Relaxed structures from a DFT study of W on Ta's site at the 1/2⟨111⟩ edge dislocation in Ta (Im-3m)

They can include metastable forms and reference structures, such as a clean host or a free molecule. Learned potentials proposed many of the starting structures, and made any amorphous part.

The defect in the dipole's cell (Ta413W), relaxed in PBEsol with the first 231 atoms held:
414
Lattice="32.7401 0 0 0.522 27.8847 -2.6796 0 0 8.0389" pbc="T T T"
Ta 11.855 17.828 -1.352
Ta 14.636 17.769 -1.359
Ta 6.124 22.392 -1.351
Ta 14.77 22.425 -1.352
Ta 9.01 22.459 -1.354
Ta 11.891 22.471 -1.352
Ta 20.839 26.683 -1.354
Ta 3.021 26.77 -1.357
Ta 6.016 26.922 -1.368
Ta 8.977 27.024 -1.365
Ta 6.289 17.736 -1.341
Ta 9.064 17.816 -1.35
Ta 17.841 26.846 -1.341
Ta 11.919 27.045 -1.347
Ta 14.866 26.98 -1.337
Ta 6.184 5.792 -0.051
Ta 9.29 5.956 -0.074
Ta 5.526 10.532 -0.064
Ta 8.22 10.731 -0.057
Ta 27.271 0.84 -0.009
Ta 24.329 0.877 -0.025
Ta 30.217 0.892 0.003
Ta 0.45 1.016 0.001
Ta 21.366 0.99 -0.026
Ta 18.372 1.148 -0.014
Ta 3.452 1.175 -0.011
Ta 6.456 1.334 -0.024
Ta 15.372 1.312 -0.002
Ta 9.433 1.44 -0.022
Ta 12.394 1.43 0
Ta 24.4 5.441 -0.013
Ta 27.278 5.415 -0.011
Ta 30.16 5.448 -0.01
Ta 0.31 5.53 -0.017
Ta 21.514 5.519 -0.007
Ta 3.221 5.647 -0.031
Ta 18.609 5.633 0.006
Ta 15.654 5.775 0.022
Ta 16.301 10.52 0.037
Ta 13.612 10.721 0.035
Ta 10.917 10.816 -0.008
Ta 8.166 15.443 -0.017
Ta 13.68 15.44 -0.005
Ta 10.923 15.487 -0.01
Ta 8.097 20.133 -0.005
Ta 13.757 20.134 -0.019
Ta 10.927 20.164 -0.012
Ta 5.075 24.625 -0.025
Ta 16.786 24.638 0.001
Ta 8.014 24.724 -0.022
Ta 13.852 24.733 -0.004
Ta 10.933 24.766 -0.014
Ta 12.561 5.95 0.053
Ta 7.46 8.271 1.176
Ta 10.058 8.4 1.231
Ta 26.304 3.124 1.326
Ta 29.222 3.143 1.336
Ta 23.382 3.18 1.318
Ta 32.152 3.226 1.341
Ta 20.44 3.291 1.316
Ta 2.375 3.358 1.334
Ta 17.459 3.445 1.331
Ta 5.379 3.523 1.317
Ta 14.437 3.62 1.349
Ta 8.407 3.675 1.308
Ta 11.422 3.705 1.332
Ta 2.052 7.918 1.29
Ta 4.8 8.064 1.252
Ta 7.261 13.045 1.297
Ta 10 13.134 1.318
Ta 15.557 17.735 1.316
Ta 7.211 17.77 1.335
Ta 9.994 17.827 1.328
Ta 12.784 17.816 1.326
Ta 7.087 22.419 1.327
Ta 15.732 22.398 1.326
Ta 9.971 22.469 1.326
Ta 12.85 22.462 1.329
Ta 1.018 26.662 1.331
Ta 4.022 26.824 1.318
Ta 18.84 26.792 1.334
Ta 15.854 26.941 1.343
Ta 7.006 26.964 1.311
Ta 9.959 27.041 1.319
Ta 12.899 27.032 1.338
Ta 17.931 8 1.388
Ta 15.235 8.176 1.435
Ta 15.479 12.982 1.357
Ta 12.756 13.113 1.352
Ta 12.629 8.385 1.503
Ta 4.202 5.692 2.644
Ta 7.202 5.856 2.614
Ta 10.363 5.958 2.646
Ta 6.424 10.602 2.617
Ta 9.121 10.777 2.63
Ta 28.251 0.848 2.677
Ta 22.357 0.944 2.652
Ta 25.311 0.855 2.658
Ta 31.204 0.927 2.684
Ta 1.449 1.067 2.677
Ta 19.371 1.094 2.661
Ta 4.454 1.229 2.664
Ta 16.371 1.258 2.674
Ta 7.45 1.376 2.654
Ta 13.385 1.398 2.68
Ta 10.42 1.453 2.664
Ta 25.359 5.426 2.667
Ta 28.238 5.42 2.67
Ta 22.477 5.488 2.669
Ta 31.122 5.47 2.668
Ta 1.277 5.566 2.659
Ta 19.581 5.592 2.681
Ta 16.645 5.724 2.694
Ta 13.601 5.907 2.734
Ta 17.199 10.456 2.713
Ta 14.51 10.66 2.716
Ta 11.815 10.803 2.696
Ta 6.336 15.366 2.664
Ta 14.595 15.405 2.675
Ta 9.084 15.467 2.664
Ta 11.843 15.481 2.672
Ta 6.216 20.083 2.682
Ta 9.04 20.15 2.671
Ta 14.699 20.112 2.657
Ta 11.871 20.161 2.666
Ta 17.771 24.595 2.679
Ta 6.058 24.664 2.655
Ta 8.988 24.746 2.66
Ta 14.828 24.707 2.678
Ta 11.906 24.763 2.67
Ta 8.321 8.349 3.827
Ta 5.696 8.124 3.917
Ta 27.276 3.122 4.009
Ta 21.424 3.248 3.995
Ta 24.357 3.154 4
Ta 30.196 3.165 4.017
Ta 0.395 3.265 4.02
Ta 3.371 3.411 4.008
Ta 18.457 3.39 4.005
Ta 6.389 3.582 3.99
Ta 15.448 3.561 4.022
Ta 9.412 3.696 3.997
Ta 12.428 3.689 4.02
Ta 2.975 7.963 3.957
Ta 10.906 8.393 4.021
Ta 5.456 12.93 3.983
Ta 16.379 12.921 4.033
Ta 8.17 13.087 3.979
Ta 10.92 13.139 4.009
Ta 13.668 13.081 4.038
Ta 8.136 17.797 4.011
Ta 10.925 17.831 4.008
Ta 13.711 17.797 4.004
Ta 5.159 22.36 4.012
Ta 8.049 22.442 4.005
Ta 13.809 22.446 4.009
Ta 16.695 22.367 4.003
Ta 10.931 22.473 4.006
Ta 2.019 26.716 4.007
Ta 19.839 26.737 4.01
Ta 5.021 26.875 3.994
Ta 16.845 26.896 4.022
Ta 7.993 26.998 3.992
Ta 10.939 27.048 4.005
Ta 13.882 27.01 4.021
Ta 18.849 7.953 4.055
Ta 16.126 8.109 4.093
Ta 13.497 8.335 4.184
Ta 26.291 0.843 5.343
Ta 23.344 0.906 5.332
Ta 20.37 1.039 5.337
Ta 17.372 1.202 5.349
Ta 5.456 1.284 5.339
Ta 8.444 1.413 5.335
Ta 26.318 5.417 5.347
Ta 29.198 5.43 5.35
Ta 23.439 5.462 5.347
Ta 32.085 5.498 5.346
Ta 2.246 5.605 5.333
Ta 5.189 5.74 5.317
Ta 8.249 5.922 5.276
Ta 4.627 10.466 5.299
Ta 7.32 10.672 5.3
Ta 10.018 10.806 5.327
Ta 7.25 15.409 5.342
Ta 10.004 15.482 5.346
Ta 12.814 20.15 5.343
Ta 15.638 20.085 5.333
Ta 9.983 20.16 5.349
Ta 4.088 24.581 5.337
Ta 7.038 24.697 5.336
Ta 9.961 24.76 5.342
Ta 29.233 0.866 5.36
Ta 32.195 0.968 5.363
Ta 2.45 1.121 5.352
Ta 11.407 1.449 5.353
Ta 14.378 1.357 5.36
Ta 20.549 5.554 5.356
Ta 17.63 5.677 5.368
Ta 14.644 5.837 5.394
Ta 11.507 5.959 5.377
Ta 18.097 10.394 5.388
Ta 15.404 10.589 5.397
Ta 12.712 10.77 5.39
Ta 15.508 15.362 5.352
Ta 12.762 15.465 5.354
Ta 7.156 20.11 5.358
Ta 15.805 24.675 5.359
Ta 12.879 24.753 5.352
Ta 9.189 8.391 6.52
Ta 3.892 8.011 6.624
Ta 6.586 8.191 6.572
Ta 25.331 3.135 6.682
Ta 28.249 3.129 6.692
Ta 22.405 3.211 6.675
Ta 31.172 3.193 6.699
Ta 1.382 3.31 6.697
Ta 19.451 3.338 6.679
Ta 4.373 3.466 6.682
Ta 16.456 3.501 6.696
Ta 7.401 3.637 6.664
Ta 10.419 3.708 6.684
Ta 13.432 3.663 6.708
Ta 19.771 7.909 6.722
Ta 6.357 12.991 6.659
Ta 14.575 13.037 6.719
Ta 9.083 13.117 6.666
Ta 11.839 13.132 6.7
Ta 17.023 8.051 6.76
Ta 14.357 8.252 6.83
Ta 11.758 8.401 6.805
Ta 25.488 17.115 -1.37
Ta 28.173 17.083 -1.363
Ta 22.802 17.296 -1.4
Ta 20.11 17.491 -1.391
Ta 17.391 17.65 -1.372
Ta 26.706 21.911 -1.38
Ta 23.569 22.046 -1.396
Ta 20.58 22.207 -1.372
Ta 17.661 22.332 -1.36
Ta 26.804 26.434 -1.357
Ta 23.835 26.527 -1.364
Ta 30.881 17.219 -1.315
Ta 0.836 17.426 -1.307
Ta 3.544 17.598 -1.324
Ta 29.971 21.969 -1.286
Ta 33.023 22.15 -1.323
Ta 3.223 22.285 -1.339
Ta 29.766 26.475 -1.339
Ta 32.754 26.607 -1.344
Ta 24.71 19.55 -0.179
Ta 22.081 19.773 -0.092
Ta 19.359 19.931 -0.058
Ta 24.496 10.091 -0.009
Ta 27.282 10.062 -0.013
Ta 30.07 10.094 -0.015
Ta 21.732 10.191 0.005
Ta 32.835 10.196 -0.029
Ta 2.826 10.346 -0.049
Ta 18.999 10.337 0.022
Ta 24.54 14.805 -0.037
Ta 27.287 14.756 -0.013
Ta 30.034 14.803 0.012
Ta 21.829 14.965 -0.034
Ta 32.746 14.963 0.01
Ta 2.709 15.147 0
Ta 19.128 15.146 -0.025
Ta 5.425 15.316 -0.013
Ta 16.417 15.312 -0.01
Ta 27.296 19.481 -0.018
Ta 2.49 19.926 0.036
Ta 5.278 20.05 0.007
Ta 16.575 20.052 -0.03
Ta 25.785 24.192 -0.025
Ta 28.798 24.186 0.001
Ta 22.764 24.322 -0.026
Ta 31.823 24.308 0.004
Ta 2.099 24.48 -0.013
Ta 19.754 24.495 -0.009
Ta 32.507 19.766 0.072
Ta 29.881 19.542 0.157
Ta 26.338 7.729 1.33
Ta 29.167 7.741 1.324
Ta 23.51 7.776 1.338
Ta 31.991 7.808 1.313
Ta 26.363 12.411 1.323
Ta 29.119 12.432 1.333
Ta 23.611 12.482 1.321
Ta 31.867 12.525 1.331
Ta 20.884 12.626 1.33
Ta 1.851 12.688 1.319
Ta 18.18 12.798 1.346
Ta 4.555 12.866 1.307
Ta 26.403 17.085 1.334
Ta 29.09 17.111 1.342
Ta 23.699 17.225 1.291
Ta 21.008 17.429 1.287
Ta 4.455 17.649 1.349
Ta 18.302 17.6 1.301
Ta 24.604 21.979 1.266
Ta 21.564 22.161 1.303
Ta 4.192 22.324 1.336
Ta 18.629 22.293 1.316
Ta 27.79 26.432 1.332
Ta 24.827 26.486 1.315
Ta 30.759 26.513 1.341
Ta 21.841 26.626 1.322
Ta 20.7 7.87 1.353
Ta 31.779 17.291 1.378
Ta 1.736 17.488 1.369
Ta 27.86 21.912 1.354
Ta 31.01 22.035 1.377
Ta 1.268 22.197 1.35
Ta 25.574 19.503 2.501
Ta 1.009 10.243 2.645
Ta 3.728 10.404 2.624
Ta 25.445 14.77 2.644
Ta 22.728 14.906 2.646
Ta 22.971 19.705 2.569
Ta 20.275 19.884 2.61
Ta 17.507 20.016 2.643
Ta 23.775 24.265 2.649
Ta 25.423 10.075 2.669
Ta 28.212 10.068 2.666
Ta 30.994 10.123 2.661
Ta 22.65 10.151 2.68
Ta 19.905 10.285 2.695
Ta 28.196 14.789 2.693
Ta 30.939 14.848 2.693
Ta 0.907 15.029 2.687
Ta 20.027 15.087 2.651
Ta 3.612 15.204 2.675
Ta 17.321 15.258 2.666
Ta 0.664 19.825 2.74
Ta 3.414 19.972 2.704
Ta 26.79 24.174 2.663
Ta 29.802 24.21 2.689
Ta 20.752 24.44 2.666
Ta 32.832 24.368 2.678
Ta 3.096 24.532 2.661
Ta 28.141 19.447 2.773
Ta 30.736 19.623 2.81
Ta 25.659 21.928 3.948
Ta 27.281 7.727 4.008
Ta 0.189 7.84 3.988
Ta 21.633 7.834 4.026
Ta 24.452 7.755 4.014
Ta 30.11 7.758 4.001
Ta 27.283 12.413 4.006
Ta 24.528 12.451 4.002
Ta 30.038 12.451 4.01
Ta 21.791 12.575 4.007
Ta 32.779 12.577 4.007
Ta 2.754 12.745 3.993
Ta 19.08 12.74 4.021
W 27.288 17.073 4.005
Ta 24.626 17.162 3.975
Ta 29.952 17.159 4.038
Ta 21.908 17.364 3.96
Ta 2.638 17.545 4.042
Ta 19.208 17.547 3.976
Ta 5.369 17.695 4.024
Ta 16.476 17.695 3.992
Ta 22.557 22.109 3.975
Ta 32.026 22.098 4.044
Ta 2.249 22.243 4.025
Ta 19.601 22.251 3.991
Ta 28.776 26.447 4.019
Ta 25.817 26.454 3.996
Ta 22.841 26.573 3.998
Ta 31.754 26.556 4.019
Ta 32.675 17.36 4.057
Ta 28.917 21.924 4.067
Ta 26.451 19.446 5.231
Ta 23.855 19.632 5.211
Ta 26.352 10.066 5.348
Ta 29.142 10.077 5.346
Ta 31.917 10.155 5.335
Ta 1.92 10.292 5.318
Ta 23.635 14.849 5.322
Ta 26.378 14.79 5.32
Ta 20.929 15.029 5.327
Ta 18.226 15.203 5.34
Ta 21.186 19.831 5.278
Ta 18.437 19.976 5.313
Ta 24.782 24.219 5.327
Ta 21.757 24.383 5.34
Ta 23.572 10.119 5.354
Ta 20.816 10.237 5.369
Ta 29.129 14.768 5.37
Ta 31.847 14.904 5.368
Ta 1.808 15.087 5.363
Ta 4.518 15.262 5.351
Ta 1.574 19.879 5.408
Ta 4.345 20.013 5.373
Ta 27.792 24.171 5.352
Ta 30.81 24.252 5.369
Ta 1.098 24.425 5.352
Ta 18.76 24.547 5.356
Ta 29.014 19.5 5.51
Ta 31.618 19.697 5.452
Ta 25.394 7.739 6.691
Ta 28.224 7.73 6.685
Ta 22.57 7.803 6.701
Ta 31.052 7.78 6.676
Ta 1.122 7.878 6.66
Ta 25.448 12.432 6.679
Ta 28.203 12.411 6.689
Ta 22.7 12.524 6.683
Ta 30.956 12.482 6.691
Ta 0.947 12.629 6.683
Ta 19.981 12.683 6.695
Ta 3.655 12.805 6.67
Ta 17.279 12.858 6.708

The defect in the dipole's cell (Ta413W), relaxed in PBEsol with the first 233 atoms held:
414
Lattice="32.7401 0 0 0.522 27.8847 -2.6796 0 0 8.0389" pbc="T T T"
Ta 11.855 17.828 -1.352
Ta 6.124 22.392 -1.351
Ta 9.01 22.459 -1.354
Ta 11.891 22.471 -1.352
Ta 3.021 26.77 -1.357
Ta 6.016 26.922 -1.368
Ta 8.977 27.024 -1.365
Ta 6.289 17.736 -1.341
Ta 9.064 17.816 -1.35
Ta 11.919 27.045 -1.347
Ta 14.866 26.98 -1.337
Ta 6.184 5.792 -0.051
Ta 9.29 5.956 -0.074
Ta 5.526 10.532 -0.064
Ta 8.22 10.731 -0.057
Ta 0.45 1.016 0.001
Ta 18.372 1.148 -0.014
Ta 3.452 1.175 -0.011
Ta 6.456 1.334 -0.024
Ta 15.372 1.312 -0.002
Ta 9.433 1.44 -0.022
Ta 12.394 1.43 0
Ta 24.4 5.441 -0.013
Ta 27.278 5.415 -0.011
Ta 30.16 5.448 -0.01
Ta 0.31 5.53 -0.017
Ta 21.514 5.519 -0.007
Ta 3.221 5.647 -0.031
Ta 18.609 5.633 0.006
Ta 15.654 5.775 0.022
Ta 32.836 10.195 -0.029
Ta 2.827 10.346 -0.049
Ta 16.301 10.52 0.037
Ta 13.612 10.721 0.035
Ta 10.917 10.816 -0.008
Ta 5.425 15.317 -0.012
Ta 8.166 15.443 -0.017
Ta 13.68 15.44 -0.005
Ta 10.923 15.487 -0.01
Ta 5.278 20.05 0.007
Ta 8.097 20.133 -0.005
Ta 13.757 20.134 -0.019
Ta 10.927 20.164 -0.012
Ta 5.075 24.625 -0.025
Ta 8.014 24.724 -0.022
Ta 13.852 24.733 -0.004
Ta 10.933 24.766 -0.014
Ta 12.561 5.95 0.053
Ta 7.46 8.271 1.176
Ta 10.058 8.4 1.231
Ta 26.304 3.124 1.326
Ta 29.222 3.143 1.336
Ta 23.382 3.18 1.318
Ta 32.152 3.226 1.341
Ta 20.44 3.291 1.316
Ta 2.375 3.358 1.334
Ta 17.459 3.445 1.331
Ta 5.379 3.523 1.317
Ta 14.437 3.62 1.349
Ta 8.407 3.675 1.308
Ta 11.422 3.705 1.332
Ta 26.337 7.727 1.329
Ta 29.168 7.74 1.324
Ta 23.509 7.775 1.338
Ta 31.992 7.807 1.313
Ta 2.052 7.918 1.29
Ta 4.8 8.064 1.252
Ta 4.556 12.866 1.307
Ta 7.261 13.045 1.297
Ta 10 13.134 1.318
Ta 7.211 17.77 1.335
Ta 9.994 17.827 1.328
Ta 12.784 17.816 1.326
Ta 4.193 22.325 1.336
Ta 7.087 22.419 1.327
Ta 9.971 22.469 1.326
Ta 12.85 22.462 1.329
Ta 4.022 26.824 1.318
Ta 15.854 26.941 1.343
Ta 7.006 26.964 1.311
Ta 9.959 27.041 1.319
Ta 12.899 27.032 1.338
Ta 20.7 7.869 1.353
Ta 17.931 8 1.388
Ta 15.235 8.176 1.435
Ta 15.479 12.982 1.357
Ta 12.756 13.113 1.352
Ta 4.455 17.65 1.35
Ta 12.629 8.385 1.503
Ta 4.202 5.692 2.644
Ta 7.202 5.856 2.614
Ta 10.363 5.958 2.646
Ta 1.011 10.242 2.645
Ta 3.728 10.404 2.624
Ta 6.424 10.602 2.617
Ta 9.121 10.777 2.63
Ta 1.449 1.067 2.677
Ta 4.454 1.229 2.664
Ta 16.371 1.258 2.674
Ta 7.45 1.376 2.654
Ta 13.385 1.398 2.68
Ta 10.42 1.453 2.664
Ta 25.359 5.426 2.667
Ta 28.238 5.42 2.67
Ta 22.477 5.488 2.669
Ta 31.122 5.47 2.668
Ta 1.277 5.566 2.659
Ta 19.581 5.592 2.681
Ta 16.645 5.724 2.694
Ta 13.601 5.907 2.734
Ta 17.199 10.456 2.713
Ta 14.51 10.66 2.716
Ta 11.815 10.803 2.696
Ta 3.613 15.205 2.676
Ta 6.336 15.366 2.664
Ta 14.595 15.405 2.675
Ta 9.084 15.467 2.664
Ta 11.843 15.481 2.672
Ta 6.216 20.083 2.682
Ta 9.04 20.15 2.671
Ta 11.871 20.161 2.666
Ta 3.096 24.533 2.661
Ta 6.058 24.664 2.655
Ta 8.988 24.746 2.66
Ta 14.828 24.707 2.678
Ta 11.906 24.763 2.67
Ta 8.321 8.349 3.827
Ta 5.696 8.124 3.917
Ta 27.276 3.122 4.009
Ta 21.424 3.248 3.995
Ta 24.357 3.154 4
Ta 30.196 3.165 4.017
Ta 0.395 3.265 4.02
Ta 3.371 3.411 4.008
Ta 18.457 3.39 4.005
Ta 6.389 3.582 3.99
Ta 15.448 3.561 4.022
Ta 9.412 3.696 3.997
Ta 12.428 3.689 4.02
Ta 27.281 7.724 4.008
Ta 0.189 7.84 3.988
Ta 21.633 7.833 4.026
Ta 24.45 7.754 4.015
Ta 30.111 7.757 4.001
Ta 2.975 7.963 3.957
Ta 10.906 8.393 4.021
Ta 2.755 12.745 3.994
Ta 5.456 12.93 3.983
Ta 8.17 13.087 3.979
Ta 10.92 13.139 4.009
Ta 13.668 13.081 4.038
Ta 5.37 17.695 4.024
Ta 8.136 17.797 4.011
Ta 10.925 17.831 4.008
Ta 13.711 17.797 4.004
Ta 5.159 22.36 4.012
Ta 8.049 22.442 4.005
Ta 13.809 22.446 4.009
Ta 10.931 22.473 4.006
Ta 2.019 26.716 4.007
Ta 5.021 26.875 3.994
Ta 16.845 26.896 4.022
Ta 7.993 26.998 3.992
Ta 10.939 27.048 4.005
Ta 13.882 27.01 4.021
Ta 18.849 7.953 4.055
Ta 16.126 8.109 4.093
Ta 13.497 8.335 4.184
Ta 17.372 1.202 5.349
Ta 5.456 1.284 5.339
Ta 8.444 1.413 5.335
Ta 26.318 5.417 5.347
Ta 29.198 5.43 5.35
Ta 23.439 5.462 5.347
Ta 32.085 5.498 5.346
Ta 2.246 5.605 5.333
Ta 5.189 5.74 5.317
Ta 8.249 5.922 5.276
Ta 1.921 10.292 5.318
Ta 4.627 10.466 5.299
Ta 7.32 10.672 5.3
Ta 10.018 10.806 5.327
Ta 7.25 15.409 5.342
Ta 10.004 15.482 5.346
Ta 12.814 20.15 5.343
Ta 9.983 20.16 5.349
Ta 4.088 24.581 5.337
Ta 7.038 24.697 5.336
Ta 9.961 24.76 5.342
Ta 32.195 0.968 5.363
Ta 2.45 1.121 5.352
Ta 11.407 1.449 5.353
Ta 14.378 1.357 5.36
Ta 20.549 5.554 5.356
Ta 17.63 5.677 5.368
Ta 14.644 5.837 5.394
Ta 11.507 5.959 5.377
Ta 18.097 10.394 5.388
Ta 15.404 10.589 5.397
Ta 12.712 10.77 5.39
Ta 4.518 15.263 5.351
Ta 12.762 15.465 5.354
Ta 4.345 20.013 5.374
Ta 7.156 20.11 5.358
Ta 12.879 24.753 5.352
Ta 9.189 8.391 6.52
Ta 3.892 8.011 6.624
Ta 6.586 8.191 6.572
Ta 25.331 3.135 6.682
Ta 28.249 3.129 6.692
Ta 22.405 3.211 6.675
Ta 31.172 3.193 6.699
Ta 1.382 3.31 6.697
Ta 19.451 3.338 6.679
Ta 4.373 3.466 6.682
Ta 16.456 3.501 6.696
Ta 7.401 3.637 6.664
Ta 10.419 3.708 6.684
Ta 13.432 3.663 6.708
Ta 25.393 7.737 6.691
Ta 28.225 7.728 6.686
Ta 22.569 7.802 6.701
Ta 31.052 7.78 6.677
Ta 1.123 7.877 6.66
Ta 19.771 7.909 6.722
Ta 3.656 12.804 6.67
Ta 6.357 12.991 6.659
Ta 14.575 13.037 6.719
Ta 9.083 13.117 6.666
Ta 11.839 13.132 6.7
Ta 17.023 8.051 6.76
Ta 14.357 8.252 6.83
Ta 11.758 8.401 6.805
Ta 25.496 17.126 -1.387
Ta 22.804 17.305 -1.396
Ta 20.114 17.496 -1.39
Ta 17.394 17.65 -1.372
Ta 14.637 17.769 -1.359
Ta 26.673 21.919 -1.403
Ta 23.559 22.051 -1.393
Ta 20.577 22.208 -1.37
Ta 17.659 22.331 -1.358
Ta 14.769 22.424 -1.351
Ta 26.8 26.433 -1.36
Ta 23.832 26.526 -1.365
Ta 20.837 26.683 -1.353
Ta 28.192 17.083 -1.338
Ta 30.889 17.217 -1.306
Ta 0.84 17.425 -1.304
Ta 3.546 17.599 -1.323
Ta 29.943 21.959 -1.281
Ta 33.017 22.151 -1.323
Ta 3.223 22.286 -1.339
Ta 29.763 26.472 -1.339
Ta 32.752 26.605 -1.344
Ta 17.84 26.845 -1.341
Ta 24.728 19.549 -0.141
Ta 27.313 19.502 -0.054
Ta 22.093 19.782 -0.091
Ta 19.363 19.933 -0.053
Ta 27.271 0.838 -0.01
Ta 24.329 0.875 -0.025
Ta 30.216 0.89 0.003
Ta 21.366 0.989 -0.026
Ta 24.496 10.093 -0.008
Ta 27.281 10.058 -0.012
Ta 30.069 10.094 -0.016
Ta 21.731 10.193 0.005
Ta 18.999 10.338 0.022
Ta 24.539 14.811 -0.04
Ta 27.284 14.759 -0.011
Ta 30.035 14.801 0.014
Ta 21.828 14.971 -0.035
Ta 32.75 14.96 0.012
Ta 2.711 15.146 0
Ta 19.128 15.148 -0.025
Ta 16.418 15.313 -0.01
Ta 2.493 19.929 0.037
Ta 16.576 20.052 -0.03
Ta 25.778 24.193 -0.029
Ta 28.791 24.188 -0.005
Ta 22.758 24.325 -0.025
Ta 31.815 24.304 0.005
Ta 2.097 24.479 -0.014
Ta 19.75 24.497 -0.008
Ta 16.785 24.637 0.002
Ta 32.513 19.768 0.076
Ta 29.891 19.536 0.169
Ta 26.362 12.412 1.323
Ta 29.121 12.423 1.331
Ta 23.611 12.487 1.322
Ta 31.869 12.524 1.331
Ta 20.885 12.629 1.331
Ta 1.852 12.686 1.319
Ta 18.18 12.799 1.346
Ta 26.392 17.117 1.311
Ta 23.695 17.227 1.285
Ta 21.01 17.438 1.287
Ta 18.304 17.602 1.302
Ta 15.558 17.734 1.317
Ta 27.821 21.926 1.341
Ta 24.606 21.977 1.258
Ta 1.265 22.199 1.35
Ta 21.56 22.16 1.304
Ta 18.625 22.292 1.316
Ta 15.73 22.397 1.327
Ta 27.787 26.43 1.33
Ta 24.824 26.485 1.315
Ta 30.757 26.51 1.341
Ta 21.839 26.628 1.323
Ta 1.016 26.661 1.331
Ta 18.839 26.792 1.335
Ta 29.088 17.111 1.36
Ta 31.783 17.29 1.378
Ta 1.739 17.487 1.37
Ta 30.999 22.029 1.381
W 25.582 19.469 2.507
Ta 25.45 14.783 2.646
Ta 22.729 14.91 2.643
Ta 23.019 19.718 2.574
Ta 20.284 19.888 2.609
Ta 17.51 20.016 2.645
Ta 23.77 24.261 2.647
Ta 28.25 0.846 2.676
Ta 22.358 0.944 2.652
Ta 25.311 0.854 2.658
Ta 31.203 0.924 2.684
Ta 19.372 1.094 2.661
Ta 25.422 10.074 2.669
Ta 28.211 10.062 2.667
Ta 30.995 10.12 2.66
Ta 22.65 10.153 2.679
Ta 19.906 10.286 2.695
Ta 28.205 14.756 2.675
Ta 30.945 14.845 2.697
Ta 0.91 15.024 2.687
Ta 20.029 15.092 2.651
Ta 17.324 15.261 2.666
Ta 28.12 19.49 2.743
Ta 0.666 19.828 2.741
Ta 3.414 19.973 2.705
Ta 14.7 20.11 2.658
Ta 26.781 24.173 2.662
Ta 29.797 24.21 2.685
Ta 20.75 24.44 2.666
Ta 32.828 24.367 2.677
Ta 17.769 24.594 2.68
Ta 30.742 19.618 2.823
Ta 25.626 21.895 3.904
Ta 27.282 12.404 4.005
Ta 30.039 12.445 4.012
Ta 24.526 12.453 4.002
Ta 21.791 12.577 4.006
Ta 32.78 12.575 4.007
Ta 19.081 12.741 4.021
Ta 16.38 12.921 4.033
Ta 27.295 17.067 4
Ta 24.599 17.184 3.958
Ta 29.99 17.159 4.047
Ta 21.911 17.374 3.962
Ta 2.641 17.546 4.044
Ta 19.212 17.553 3.974
Ta 16.478 17.695 3.992
Ta 22.548 22.114 3.978
Ta 32.025 22.098 4.044
Ta 2.248 22.245 4.025
Ta 19.596 22.25 3.991
Ta 16.694 22.366 4.004
Ta 28.773 26.442 4.017
Ta 25.813 26.451 3.996
Ta 22.84 26.572 3.997
Ta 31.752 26.554 4.02
Ta 19.838 26.736 4.01
Ta 32.681 17.359 4.058
Ta 28.926 21.928 4.058
Ta 26.444 19.465 5.206
Ta 23.857 19.643 5.225
Ta 26.291 0.84 5.343
Ta 23.345 0.905 5.332
Ta 20.37 1.04 5.337
Ta 26.35 10.062 5.348
Ta 29.141 10.073 5.345
Ta 31.917 10.155 5.336
Ta 26.368 14.758 5.337
Ta 23.635 14.86 5.318
Ta 20.93 15.031 5.327
Ta 18.228 15.205 5.34
Ta 21.192 19.838 5.275
Ta 18.439 19.976 5.315
Ta 15.639 20.083 5.334
Ta 24.779 24.213 5.322
Ta 27.786 24.173 5.347
Ta 21.752 24.386 5.34
Ta 29.232 0.864 5.36
Ta 23.571 10.119 5.354
Ta 20.816 10.238 5.369
Ta 29.124 14.771 5.366
Ta 31.849 14.898 5.375
Ta 1.81 15.087 5.363
Ta 15.509 15.362 5.353
Ta 1.574 19.881 5.409
Ta 30.802 24.247 5.37
Ta 1.094 24.424 5.352
Ta 18.758 24.547 5.356
Ta 15.804 24.675 5.36
Ta 29.016 19.498 5.499
Ta 31.622 19.699 5.461
Ta 25.443 12.427 6.682
Ta 28.202 12.408 6.688
Ta 22.698 12.528 6.683
Ta 30.955 12.481 6.692
Ta 0.948 12.628 6.683
Ta 19.981 12.684 6.696
Ta 17.28 12.859 6.708
